Relaxed surfaces of SrAl2Si3S10 (P4/mcc)

Miller indices refer to the conventional cell with roughly a = 7.5 Å, c = 28.4 Å. A slab's termination, or an adsorbate's site, needn't be the most stable one. Unless it was free, the lattice is the bulk crystal's, which may come from another functional.

A (313) slab (40 Al, 200 S, 60 Si and 20 Sr atoms), relaxed in r2SCAN+rVV10 with the first 153 atoms held:
320
Lattice="23.6005 0 0 2.3601 29.3314 0 0 0 29.3534" pbc="T T F"
Si 3.54 1.208 12.02
Si 15.34 1.208 12.02
S 21.518 14.473 11.981
S 23.384 17.319 12.043
S 1.984 14.497 12.076
S 2.672 23.278 12.147
S 24.025 26.095 12.218
S 5.025 2.716 12.296
Si 8.26 10.039 12.255
Si 20.06 10.039 12.255
S 6.631 23.311 12.281
S 4.42 26.126 12.34
S 8.892 2.775 12.532
S 2.856 5.596 12.492
Si 12.98 18.869 12.491
Si 24.781 18.869 12.491
S 6.743 5.634 12.646
S 9.752 11.534 12.637
S 7.457 14.631 12.615
Sr 4.72 13.095 12.711
S 11.523 14.654 12.711
Al 5.9 27.768 12.709
Al 17.7 27.768 12.709
S 13.711 11.567 12.77
Al 8.26 7.26 12.946
Al 20.06 7.26 12.946
S 14.438 20.374 12.945
Sr 21.24 21.934 12.945
S 12.25 23.461 12.886
S 16.858 0.063 13.01
S 18.504 20.398 13.04
S 16.208 23.495 13.019
S 14.709 2.922 13.124
S 20.744 0.101 13.163
Si 12.98 16.159 13.165
Si 24.781 16.159 13.165
S 21.54 8.903 13.316
S 18.575 2.981 13.36
S 1.935 8.933 13.437
S 19.33 11.717 13.375
Si 5.9 24.989 13.4
Si 17.7 24.989 13.4
S 23.289 11.751 13.508
Si 8.26 4.489 13.636
Si 20.06 4.489 13.636
S 2.577 17.709 13.613
S 23.977 20.532 13.579
S 4.442 20.556 13.675
S 2.856 0.264 13.818
S 6.709 17.747 13.763
S 7.38 26.49 13.805
Al 1.18 13.387 13.854
Al 12.98 13.387 13.854
S 11.375 26.52 13.927
Sr 14.16 28.045 13.856
S 6.743 0.302 13.972
S 9.778 5.964 13.974
S 7.505 9.078 14.019
S 13.664 6.002 14.128
Sr 4.72 7.553 14.09
S 11.5 9.108 14.141
Al 5.9 22.211 14.092
Al 17.7 22.211 14.092
S 12.171 17.851 14.183
Si 8.26 1.778 14.31
Si 20.06 1.778 14.31
S 14.438 15.042 14.271
S 16.304 17.889 14.333
S 18.504 15.066 14.367
S 19.192 23.847 14.438
Si 1.18 10.609 14.546
Si 12.98 10.609 14.546
S 16.945 26.665 14.509
S 21.546 3.286 14.586
S 23.151 23.88 14.571
S 20.941 26.695 14.63
S 1.812 3.344 14.822
S 19.376 6.165 14.783
Si 5.9 19.439 14.781
Si 17.7 19.439 14.781
S 23.263 6.204 14.936
S 2.672 12.103 14.927
S 23.977 15.2 14.906
Sr 21.24 13.664 15.002
S 4.442 15.224 15.001
Al 10.62 28.337 15
Al 22.421 28.337 15
S 6.631 12.136 15.06
Al 1.18 7.83 15.237
Al 12.98 7.83 15.237
S 7.358 20.943 15.235
Sr 14.16 22.503 15.235
S 5.169 24.031 15.176
S 9.778 0.633 15.3
S 11.424 20.967 15.331
S 9.128 24.064 15.31
S 7.628 3.492 15.414
S 13.664 0.671 15.454
Si 5.9 16.728 15.455
Si 17.7 16.728 15.455
S 14.46 9.472 15.606
S 11.495 3.55 15.65
S 18.456 9.503 15.728
S 12.25 12.287 15.666
Si 10.62 25.559 15.691
Si 22.421 25.559 15.691
S 16.208 12.32 15.799
Si 1.18 5.058 15.926
Si 12.98 5.058 15.926
S 19.097 18.279 15.903
S 16.897 21.101 15.87
S 20.963 21.125 15.966
S 19.376 0.834 16.109
Al 5.9 13.957 16.145
Al 17.7 13.957 16.145
S 23.229 18.316 16.053
S 23.9 27.06 16.096
Sr 7.08 28.615 16.147
S 4.295 27.09 16.217
S 23.263 0.872 16.263
S 2.698 6.534 16.264
S 24.025 9.647 16.31
S 6.584 6.572 16.418
Sr 21.24 8.123 16.38
S 4.42 9.677 16.431
Al 10.62 22.781 16.382
Al 22.421 22.781 16.382
S 5.091 18.421 16.473
Si 1.18 2.348 16.6
Si 12.98 2.348 16.6
S 7.358 15.612 16.561
S 9.224 18.458 16.623
S 11.424 15.636 16.657
S 12.112 24.417 16.728
Si 5.9 11.178 16.836
Si 17.7 11.178 16.836
S 9.865 27.235 16.799
S 14.465 3.855 16.876
S 16.071 24.45 16.861
S 13.861 27.265 16.92
S 18.332 3.914 17.112
S 12.296 6.735 17.073
Si 10.62 20.009 17.071
Si 22.421 20.009 17.071
S 16.183 6.773 17.227
S 19.192 12.673 17.217
S 16.897 15.77 17.196
Sr 14.16 14.234 17.292
S 20.963 15.794 17.292
Al 3.54 28.907 17.29
Al 15.34 28.907 17.29
S 23.151 12.706 17.35
S 21.69 24.601 17.467
S 20.88 22.256 7.697
S 22.956 1.582 7.868
S 18.447 24.834 7.901
S 20.64 4.338 8.043
S 4.453 10.273 8.226
Al 22.026 6.037 8.571
Al 19.554 26.54 8.688
S 15.958 7.768 8.772
S 21.221 7.944 8.75
S 13.598 10.49 8.945
Si 20.058 23.803 8.856
Si 22.271 3.32 8.954
S 18.701 19.358 9.051
S 23.758 4.808 9.159
S 20.925 16.604 9.229
S 21.429 25.426 9.271
S 23.209 28.443 9.259
S 19.427 28.536 9.285
Al 20.113 21.035 9.403
S 25.618 25.393 9.355
S 4.139 4.795 9.513
S 2.023 8.035 9.548
Al 4.24 12.045 9.48
Si 22.282 0.635 9.641
Sr 18.85 6.656 9.605
Al 14.985 12.18 9.569
Sr 4.458 27.151 9.573
S 9.037 13.978 9.741
S 14.127 14.063 9.816
S 6.58 16.708 9.825
Si 15.199 9.428 9.902
S 5.122 13.901 9.892
S 13.685 22.794 9.946
Si 3.558 9.407 9.971
S 11.345 25.487 10.143
S 15.919 2.211 10.205
S 16.658 10.929 10.224
Si 20.103 18.317 10.212
S 13.682 5.027 10.372
S 18.606 14.134 10.412
Al 24.656 27.195 10.387
S 20.756 10.925 10.491
Sr 11.794 12.635 10.492
Al 15.235 6.642 10.583
Al 3.443 6.654 10.554
Si 7.779 18.238 10.559
S 7.41 20.193 10.622
S 19.4 22.798 10.642
S 2.04 19.837 10.749
S 21.59 19.828 10.655
S 23.335 22.941 10.651
S 2.557 28.858 10.742
S 21.677 2.317 10.76
Si 8.127 15.549 10.833
S 6.557 28.824 10.839
Si 20.046 15.596 10.897
Sr 4.647 21.246 10.882
Al 12.522 27.149 10.964
S 2.048 2.382 11.091
S 4.998 8.223 11.067
S 2.926 11.165 11.055
Si 12.949 24.407 11.073
Si 24.771 24.432 11.117
S 9.11 8.371 11.167
S 6.804 11.144 11.182
Si 3.54 3.945 11.32
Si 15.27 3.881 11.322
S 9.448 17.227 11.27
S 11.549 19.935 11.379
Al 8.232 12.811 11.529
Al 20.039 12.799 11.479
S 13.79 17.149 11.484
S 14.36 25.978 11.47
Sr 21.095 27.601 11.472
S 16.785 5.385 11.566
S 18.451 25.947 11.644
S 14.462 8.443 11.676
Al 12.975 21.646 11.713
S 12.328 29.079 11.726
S 16.188 29.091 11.69
S 20.719 5.428 11.829
Al 24.742 21.639 11.791
Sr 11.827 6.925 11.944
S 18.52 8.535 11.945
S 19.324 17.318 11.939
Sr 7.148 23.147 17.338
Al 17.713 8.405 17.52
S 23.938 21.503 17.465
S 2.706 1.18 17.579
Al 5.885 8.396 17.618
S 4.503 21.58 17.637
S 0.594 4.044 17.726
S 4.462 4.018 17.653
Si 10.59 17.281 17.747
S 2.155 24.61 17.657
Si 22.439 17.27 17.76
S 7.326 10.084 17.948
S 5.195 12.891 17.99
S 15.786 18.849 18.042
Si 3.605 26.149 17.998
Si 15.374 26.156 17.989
S 6.449 0.927 18.059
S 9.301 12.785 18.053
S 9.729 21.651 18.148
Si 6.126 2.878 18.166
Si 5.856 5.614 18.159
Si 17.726 5.609 18.226
S 11.926 18.835 18.305
S 13.788 21.802 18.279
S 16.85 27.62 18.313
Sr 21.142 0.04 18.417
S 12.286 1.442 18.354
Sr 14.215 8.658 18.405
Al 10.709 14.527 18.451
Al 22.404 14.506 18.522
S 19.204 7.125 18.573
S 23.251 7.199 18.65
S 11.353 9.786 18.558
S 16.855 10.225 18.592
Si 11.032 11.734 18.58
S 20.881 27.786 18.573
S 16.145 1.491 18.717
S 20.974 10.138 18.725
Al 3.677 23.392 18.704
Al 15.389 23.429 18.748
S 21.654 19.006 18.777
Si 17.675 2.901 18.909
S 23.845 16.197 18.899
S 7.379 4.305 19.016
S 2.422 18.984 18.975
S 5.199 25.025 18.98
Si 22.405 11.728 19.119
S 2.858 27.767 19.134
Si 15.263 20.625 19.23
Sr 7.056 14.786 19.318
S 5.196 7.164 19.381
S 12.278 13.182 19.447
Si 3.744 20.647 19.387
S 9.756 16.264 19.493
Si 14.683 17.94 19.533
Al 17.642 0.192 19.744
S 4.408 16.02 19.719
S 14.018 16.069 19.724
Si 4.104 17.973 19.66
Sr 23.58 23.541 19.673
S 21.098 4.62 19.85
S 16.771 21.932 19.767
S 14.652 25.241 19.768
S 19.224 1.841 19.933
Al 22.534 8.993 19.891
S 17.09 4.675 20.01
S 23.919 10.685 20.182
S 21.581 13.33 20.22
S 18.833 25.265 20.153
S 23.049 1.513 20.29
Si 22.736 3.47 20.396
Si 22.51 6.21 20.367
S 5.322 19.509 20.372
Si 20.307 26.798 20.396
S 21.319 22.101 20.502
S 2.944 22.233 20.519
Al 20.525 24.028 20.711
S 14.404 19.468 20.903
S 0.407 4.872 21.248
S 21.989 25.682 21.207
S 21.845 7.711 21.632
S 19.631 28.37 21.613

A (212) slab (32 Al, 160 S, 48 Si and 16 Sr atoms), relaxed in r2SCAN+rVV10 with the first 141 atoms held:
256
Lattice="16.6881 0 0 3.3376 29.2363 0 0 0 31.0752" pbc="T T F"
S 2.181 12.462 11.945
S 5.095 24.298 11.981
S 2.922 3.785 12.063
S 3.226 21.237 12.116
Si 13.35 11.119 12.169
S 16.8 15.619 12.223
Si 6.675 25.737 12.169
S 13.766 3.835 12.276
S 14.931 12.559 12.358
S 17.844 24.395 12.394
Si 8.344 2.45 12.488
Si 18.357 17.069 12.488
S 9.904 3.905 12.574
S 12.194 24.435 12.566
S 11.751 6.76 12.717
S 12.761 15.728 12.688
Al 13.35 8.332 12.823
Al 6.675 22.95 12.823
S 7.265 15.78 12.906
S 8.256 24.532 12.979
S 10.11 27.318 12.96
S 7.882 6.85 13.099
Al 1.669 14.288 13.141
Sr 10.013 14.28 13.142
Sr 3.338 28.898 13.142
Al 11.682 28.906 13.141
S 2.131 6.882 13.235
S 5.178 18.672 13.207
S 3.226 15.889 13.37
S 6.137 27.419 13.389
Si 13.35 5.551 13.475
Si 6.675 20.169 13.475
S 14.949 6.971 13.617
S 16.785 10.055 13.58
S 17.754 18.77 13.627
S 17.226 27.463 13.579
Si 1.669 11.5 13.794
Si 11.682 26.118 13.794
S 11.751 1.411 13.971
S 12.812 10.155 14.01
S 12.285 18.849 13.962
S 13.253 27.564 14.008
Si 13.35 2.832 14.113
Si 6.675 17.45 14.113
S 7.214 10.2 14.199
S 10.125 21.73 14.218
S 7.882 1.501 14.353
Al 1.669 8.713 14.448
Sr 10.013 8.72 14.446
S 8.172 18.947 14.382
Sr 3.338 23.339 14.446
Al 11.682 23.331 14.448
S 2.131 1.533 14.489
S 3.241 10.301 14.628
S 5.095 13.087 14.61
S 6.086 21.839 14.683
Al 13.35 0.051 14.765
Al 6.675 14.669 14.765
S 14.949 1.622 14.872
S 17.277 21.89 14.901
S 16.797 4.477 15.014
S 17.844 13.184 15.023
Si 1.669 5.932 15.1
Si 11.682 20.55 15.1
S 12.194 13.224 15.195
S 15.108 25.06 15.23
S 12.935 4.547 15.313
Si 6.675 11.881 15.419
S 13.238 21.999 15.366
Si 16.688 26.499 15.419
S 7.091 4.597 15.525
S 10.125 16.381 15.472
S 8.256 13.321 15.608
S 11.169 25.157 15.643
Si 1.669 3.213 15.738
Si 11.682 17.831 15.738
S 3.228 4.667 15.823
S 5.519 25.197 15.815
S 6.086 16.49 15.937
S 5.076 7.522 15.966
Al 6.675 9.094 16.073
Al 16.688 23.712 16.073
S 17.277 16.542 16.155
S 18.268 25.294 16.228
S 3.435 28.08 16.209
S 1.206 7.612 16.349
Al 1.669 0.432 16.39
Sr 10.013 0.424 16.392
Sr 3.338 15.042 16.392
Al 11.682 15.05 16.39
S 12.144 7.644 16.484
S 15.191 19.434 16.456
S 13.238 16.651 16.62
S 16.15 28.181 16.639
Si 6.675 6.313 16.725
Si 16.688 20.931 16.725
S 10.11 10.817 16.83
S 10.551 28.225 16.828
S 8.274 7.733 16.867
S 11.078 19.532 16.876
Si 11.682 12.262 17.044
Si 5.006 26.881 17.044
S 5.076 2.173 17.221
S 5.61 19.611 17.211
S 6.137 10.917 17.259
S 6.578 28.326 17.258
Si 6.675 3.594 17.363
S 17.226 10.962 17.448
Si 16.688 18.212 17.363
S 3.45 22.492 17.467
S 1.206 2.263 17.603
S 18.185 19.709 17.631
S 12.144 2.295 17.739
Sr 3.338 9.483 17.696
Al 11.682 9.475 17.697
Al 5.006 24.093 17.697
Sr 13.35 24.101 17.696
S 13.253 11.063 17.878
S 15.108 13.849 17.859
S 16.099 22.601 17.932
Al 6.675 0.813 18.015
Al 16.688 15.431 18.015
S 8.274 2.385 18.121
S 10.602 22.652 18.15
S 10.122 5.239 18.264
Si 11.682 6.694 18.35
S 11.169 13.946 18.272
Si 5.006 21.312 18.35
S 5.519 13.986 18.444
S 8.433 25.822 18.48
S 6.26 5.309 18.562
S 6.563 22.761 18.615
Si 16.688 12.643 18.668
S 3.45 17.144 18.722
Si 10.013 27.262 18.668
S 17.104 5.359 18.775
S 18.268 14.083 18.857
S 4.494 25.919 18.892
Si 11.682 3.975 18.987
Si 5.006 18.593 18.987
S 13.241 5.429 19.073
S 3.257 8.61 7.429
S 17.89 11.423 8.253
Al 2.818 12.995 8.489
Si 2.938 10.225 8.736
S 8.984 11.55 8.711
S 4.519 11.658 8.699
S 2.21 14.958 8.857
S 3.55 3.03 8.97
Al 3.178 7.483 9.342
S 18.901 23.734 9.291
S 1.511 5.911 9.512
S 13.88 15.064 9.609
S 16.698 26.493 9.798
S 8.74 6.06 9.966
Al 9.017 13.306 10.004
Sr 16.67 13.638 9.998
S 4.806 6.146 10.07
S 11.573 17.877 10.078
Si 3.216 4.798 10.183
Sr 9.837 28.361 10.241
S 6.721 9.339 10.345
S 9.998 15.13 10.312
S 7.275 26.701 10.321
Si 18.348 25.339 10.528
Al 18 28.102 10.518
Si 8.329 10.678 10.556
Si 12.926 19.348 10.641
S 1.665 0.622 10.664
S 2.697 9.27 10.657
S 2.255 18.078 10.711
S 12.658 21.319 10.729
Si 3.198 2.093 10.827
Si 13.204 16.644 10.839
S 3.173 26.858 10.767
S 16.822 20.945 10.926
S 13.962 9.446 10.953
Al 8.242 7.913 11.116
S 14.638 18.269 11.098
Al 18.341 22.578 11.117
S 8.774 0.734 11.204
S 14.702 0.81 11.255
Sr 16.764 7.965 11.312
S 11.788 12.292 11.334
S 9.88 9.448 11.425
Sr 10.023 22.437 11.448
Al 13.317 13.899 11.49
Al 6.573 28.534 11.506
S 4.828 0.896 11.644
S 7.322 21.133 11.642
S 7.907 12.438 11.738
S 6.785 3.688 11.772
Si 8.348 5.195 11.824
Si 18.335 19.808 11.837
S 15.483 25.874 19.059
S 15.191 8.268 19.18
S 16.091 17.254 19.192
Al 16.781 9.861 19.33
Al 10.01 24.486 19.332
S 13.464 28.885 19.392
Sr 13.298 16.174 19.527
S 11.583 26.051 19.493
Sr 3.305 1.333 19.633
S 11.257 8.406 19.636
S 5.611 8.473 19.649
S 8.518 20.155 19.571
Al 11.75 1.219 19.706
Al 5.005 15.799 19.729
S 10.422 17.032 19.708
S 6.509 17.45 19.924
Si 9.979 21.712 19.938
S 9.44 28.911 19.888
Si 16.791 7.043 19.999
Si 10.176 18.972 19.994
S 3.466 11.47 20.077
S 4.398 20.314 20.119
S 3.965 29.108 20.148
S 1.659 8.514 20.155
Si 15.017 27.645 20.242
Si 4.988 13.011 20.289
S 15.336 20.343 20.316
S 16.619 29.011 20.414
S 16.098 11.677 20.521
S 15.098 2.993 20.65
Si 16.698 4.332 20.642
Sr 13.522 10.058 20.6
S 11.51 20.389 20.749
S 13.365 23.316 20.73
S 11.241 3.084 20.835
Sr 6.637 24.802 20.843
Al 5.138 10.256 21.004
Al 15.02 24.916 21.045
S 3.588 5.936 21.139
S 6.6 11.907 21.118
S 5.476 2.765 21.245
S 9.414 23.305 21.199
Al 16.679 1.621 21.441
S 1.644 3.209 21.417
Si 5.258 4.725 21.405
Si 5.11 7.469 21.449
S 4.373 14.62 21.506
Si 14.914 22.124 21.536
S 16.358 6.119 21.84
Si 14.367 19.439 21.908
S 4.425 23.394 21.899
S 16.485 23.411 21.914
S 18.721 26.64 21.952
Si 3.583 28.115 22.024
S 6.683 6.085 22.071
S 13.715 17.577 22.144
S 14.468 26.769 22.099
Al 3.74 25.335 22.268
S 5.304 26.933 22.612
S 4.684 8.976 22.813
S 16.474 0.463 23.326
S 14.182 20.983 23.273

A (101) slab (16 Al, 80 S, 24 Si and 8 Sr atoms), relaxed in r2SCAN+rVV10 with the first 64 atoms held:
128
Lattice="7.4631 0 0 0 29.4262 0 0 0 31.2675" pbc="T T F"
S 1.165 3.03 12.019
S 4.916 17.738 12.038
Si 3.732 13.225 12.059
Si 0 27.938 12.059
S 1.129 23.62 12.191
S 6.298 5.659 12.708
S 2.547 20.367 12.727
S 6.254 26.316 12.739
Al 0 1.275 12.783
Sr 0 15.995 12.785
Al 3.732 15.988 12.783
S 2.663 11.567 12.874
S 1.129 8.581 13.434
Si 0 4.044 13.51
S 4.955 14.245 13.493
Si 3.732 18.757 13.51
S 4.955 23.27 13.526
S 1.129 28.934 13.585
S 2.663 25.947 14.145
Al 0 6.814 14.236
Sr 0 21.519 14.234
Al 3.732 21.527 14.236
S 6.298 2.43 14.311
S 6.254 11.199 14.28
S 2.547 17.148 14.292
S 1.129 13.895 14.828
S 4.955 28.584 14.919
S 1.165 5.058 15
Si 0 9.576 14.96
S 4.916 19.776 14.981
Si 3.732 24.29 14.96
S 2.547 2.079 15.648
S 6.298 16.797 15.629
Si 0 12.278 15.669
S 2.508 22.697 15.709
Si 3.732 26.991 15.669
S 6.334 7.96 15.801
S 4.916 4.707 16.337
S 1.209 10.656 16.348
S 1.165 19.425 16.318
Sr 0 0.336 16.395
Al 3.732 0.328 16.393
Al 0 15.041 16.393
S 4.801 25.334 16.484
S 6.334 22.347 17.044
Si 3.732 3.098 17.119
S 2.508 7.61 17.135
Si 0 17.811 17.119
S 2.508 28.011 17.103
S 6.334 13.274 17.194
Sr 0 5.86 17.843
Al 3.732 5.867 17.845
S 4.801 10.288 17.754
Al 0 20.58 17.845
S 4.916 1.488 17.901
S 1.165 16.196 17.92
S 1.209 24.965 17.89
S 6.334 27.661 18.437
S 2.508 12.924 18.529
S 2.547 4.116 18.591
Si 3.732 8.63 18.57
S 6.298 18.825 18.609
Si 0 23.343 18.57
S 4.955 7.038 19.319
S 5.224 1.244 7.585
S 2.529 4.044 8.274
S 4.641 27.125 8.28
S 6.115 18.785 8.535
Si 4.224 28.995 8.475
Al 3.815 2.331 8.972
S 4.924 6.676 8.995
S 1.187 21.224 9.082
Sr 0.096 2.16 9.372
S 2.67 0.506 9.592
Al 6.839 17.033 9.62
Si 3.727 5.065 9.752
S 6.43 24.306 9.751
S 2.379 9.529 9.888
Si 7.43 19.736 9.931
S 6.382 15.072 10.193
S 4.941 3.485 10.523
Al 3.672 7.815 10.509
S 4.769 12.161 10.483
Al 0.054 22.495 10.51
S 1.047 18.042 10.728
S 1.213 26.9 10.677
Sr 7.413 7.828 10.819
S 6.344 0.17 11.176
S 2.487 6.032 11.192
Si 3.665 10.577 11.307
S 2.496 14.77 11.328
Si 7.459 25.208 11.322
S 6.323 20.816 11.443
S 4.898 8.925 11.997
S 1.114 1.099 19.175
Si 3.748 11.342 19.275
Si 0.018 26.078 19.31
S 4.967 15.799 19.355
S 1.122 21.696 19.446
S 6.338 3.886 19.888
Sr 0.018 13.91 19.929
S 2.598 18.447 20.013
S 6.263 24.399 19.959
S 2.685 9.7 20.103
Al 3.696 14.081 20.05
Al 7.391 28.812 20.101
S 1.27 6.636 20.609
Si 7.442 2.168 20.666
S 4.937 12.35 20.743
Si 3.763 16.823 20.781
S 1.045 27.023 20.864
S 4.872 21.384 21.055
S 6.513 9.37 21.172
Sr 7.429 19.637 21.238
S 6.189 0.672 21.456
Al 0.076 4.873 21.518
S 2.521 15.275 21.566
Al 3.715 19.543 21.606
Si 0.107 7.65 22.048
S 1.198 3.092 22.142
Si 0.522 10.366 22.235
Si 3.292 22.287 22.156
S 0.979 12.302 22.288
S 4.985 17.811 22.272
S 2.847 24.152 22.355
S 6.436 6.21 22.995
S 2.297 20.598 23.015
S 1.361 8.866 23.386

A (201) slab (24 Al, 120 S, 36 Si and 12 Sr atoms), relaxed in r2SCAN+rVV10 with the first 95 atoms held:
192
Lattice="7.4631 0 0 0 57.4152 0 0 0 29.4633" pbc="T T F"
Al 0 16.873 12.006
Sr 0 45.588 12.007
Al 3.732 45.581 12.006
S 2.663 55.632 12.105
S 1.209 26.906 12.244
S 4.955 38.493 12.216
S 6.334 9.773 12.309
Si 0 19.712 12.379
S 6.334 29.65 12.448
Si 3.732 48.419 12.379
S 4.955 0.93 12.541
S 1.209 12.517 12.513
S 2.663 41.207 12.652
Sr 0 51.25 12.75
Al 0 22.55 12.751
Al 3.732 51.258 12.751
S 2.547 3.92 12.897
S 1.165 32.63 12.878
S 4.955 43.941 12.93
S 6.334 15.221 13.024
Si 0 25.383 13.122
Si 3.732 54.09 13.122
S 4.916 6.614 13.25
S 6.298 35.324 13.231
S 1.165 18.211 13.376
S 2.547 46.921 13.357
Si 0 28.152 13.485
Si 3.732 56.86 13.485
S 1.129 38.314 13.583
S 2.508 9.594 13.677
S 6.298 20.905 13.729
S 4.916 49.615 13.71
Sr 0 2.284 13.857
Al 3.732 2.277 13.856
Al 0 30.984 13.856
S 4.801 12.328 13.955
S 6.254 41.018 14.093
S 2.508 52.605 14.066
Si 3.732 5.115 14.228
S 1.129 23.885 14.159
Si 0 33.823 14.228
S 1.129 43.761 14.298
S 2.508 15.041 14.391
S 6.254 26.628 14.363
S 4.801 55.318 14.502
Sr 0 7.946 14.6
Al 3.732 7.954 14.601
Al 0 36.662 14.601
S 4.916 18.031 14.747
S 6.298 46.741 14.728
S 2.508 0.637 14.78
S 1.129 29.332 14.874
Si 3.732 10.786 14.972
Si 0 39.494 14.972
S 2.547 20.725 15.1
S 1.165 49.435 15.081
S 4.916 3.617 15.207
S 6.298 32.322 15.226
Si 3.732 13.556 15.335
Si 0 42.263 15.335
S 6.334 52.425 15.433
S 4.955 23.705 15.527
S 2.547 6.311 15.56
S 1.165 35.016 15.579
Sr 0 16.396 15.707
Al 3.732 16.388 15.706
Al 0 45.096 15.706
S 2.663 26.439 15.805
S 4.955 9.301 15.916
S 1.209 55.129 15.943
S 6.334 37.996 16.009
S 6.334 0.457 16.147
Si 3.732 19.227 16.078
Si 0 47.934 16.078
S 4.955 29.153 16.241
S 1.209 40.74 16.213
S 2.663 12.014 16.352
Sr 0 22.058 16.45
Al 3.732 22.065 16.451
Al 0 50.773 16.451
S 1.165 3.437 16.577
S 4.955 14.748 16.63
S 2.547 32.142 16.597
S 6.334 43.443 16.723
Si 3.732 24.898 16.822
Si 0 53.605 16.822
S 6.298 6.131 16.931
S 4.916 34.836 16.95
S 2.547 17.728 17.057
S 1.165 46.433 17.076
Si 3.732 27.667 17.185
Si 0 56.375 17.185
S 1.129 9.121 17.283
S 4.916 20.422 17.41
S 6.298 49.127 17.429
S 2.135 21.629 7.879
S 4.905 24.569 7.854
S 2.899 27.544 7.926
S 5.148 30.237 8.657
Al 3.513 23.055 8.873
Si 3.752 25.9 9.047
S 2.527 33.159 9.069
Sr 7.239 22.822 9.227
S 1.405 4.59 9.253
Si 3.889 28.654 9.434
S 6.296 7.043 9.501
Si 2.951 20.247 9.523
S 4.997 35.853 9.506
S 1.041 10.185 9.809
Al 3.788 31.494 9.94
S 2.315 24.653 9.963
S 2.487 38.793 9.973
S 4.655 21.591 10.066
S 4.792 41.518 10.233
Sr 0.046 31.405 10.321
S 6.224 12.83 10.431
S 4.884 27.093 10.448
Si 3.752 34.33 10.411
Si 0.067 5.683 10.527
Al 0.685 2.995 10.557
S 1.099 15.562 10.588
S 2.563 29.793 10.713
S 2.507 44.215 10.653
Al 7.424 8.488 10.783
Al 3.753 37.168 10.868
S 6.366 18.631 10.986
S 4.942 47.196 11.013
Sr 0.01 37.188 11.103
S 1.067 1.057 11.283
Si 7.45 11.273 11.265
S 4.946 32.807 11.345
Si 3.723 40.006 11.278
S 2.546 49.859 11.339
S 1.225 21.262 11.373
S 6.444 4.091 11.494
Si 0.033 14.055 11.623
Si 3.73 42.766 11.647
S 6.32 24.234 11.732
S 2.53 35.501 11.734
S 4.965 52.843 11.784
S 1.171 6.927 11.883
S 2.495 37.805 17.528
Al 7.456 1.787 17.635
Sr 7.444 30.246 17.588
Al 3.765 30.514 17.575
S 6.313 11.876 17.734
S 2.511 23.46 17.763
S 4.855 40.497 17.782
S 1.122 52.128 17.81
Si 0.002 4.635 17.916
Si 3.727 33.337 17.916
S 1.189 14.624 17.975
S 6.205 54.838 18.008
S 4.801 26.163 18.199
Sr 0.006 36.288 18.211
S 2.52 43.138 18.205
Al 7.459 7.463 18.375
S 6.352 17.533 18.382
Al 3.742 36.161 18.352
S 2.541 28.889 18.499
S 1.077 0.081 18.599
Si 0 10.315 18.648
S 5.025 45.996 18.581
S 1.13 20.396 18.716
Si 3.793 39.03 18.816
S 6.264 3.197 18.901
S 4.95 31.896 18.908
Si 0.044 13.122 19.007
S 6.2 23.218 19.098
S 1.193 5.78 19.243
S 2.497 34.493 19.246
Si 3.776 41.811 19.195
S 0.956 26.009 19.333
Al 0.106 15.931 19.485
Sr 7.414 44.721 19.46
Al 3.673 44.69 19.646
S 6.352 8.882 19.716
Si 0.028 18.763 19.713
S 5.039 37.425 19.657
S 1.261 11.571 19.846
S 6.476 29.035 20.093
Al 7.402 21.555 20.218
S 2.732 40.143 20.218
Si 6.953 27.105 20.289
S 6.453 14.251 20.436
Si 7.363 24.378 20.405
S 4.992 42.864 20.497
S 1.294 17.402 20.68
S 2.199 45.425 21.045
S 6.28 19.887 21.068
S 1.047 23.086 21.514
S 6.102 25.758 21.592
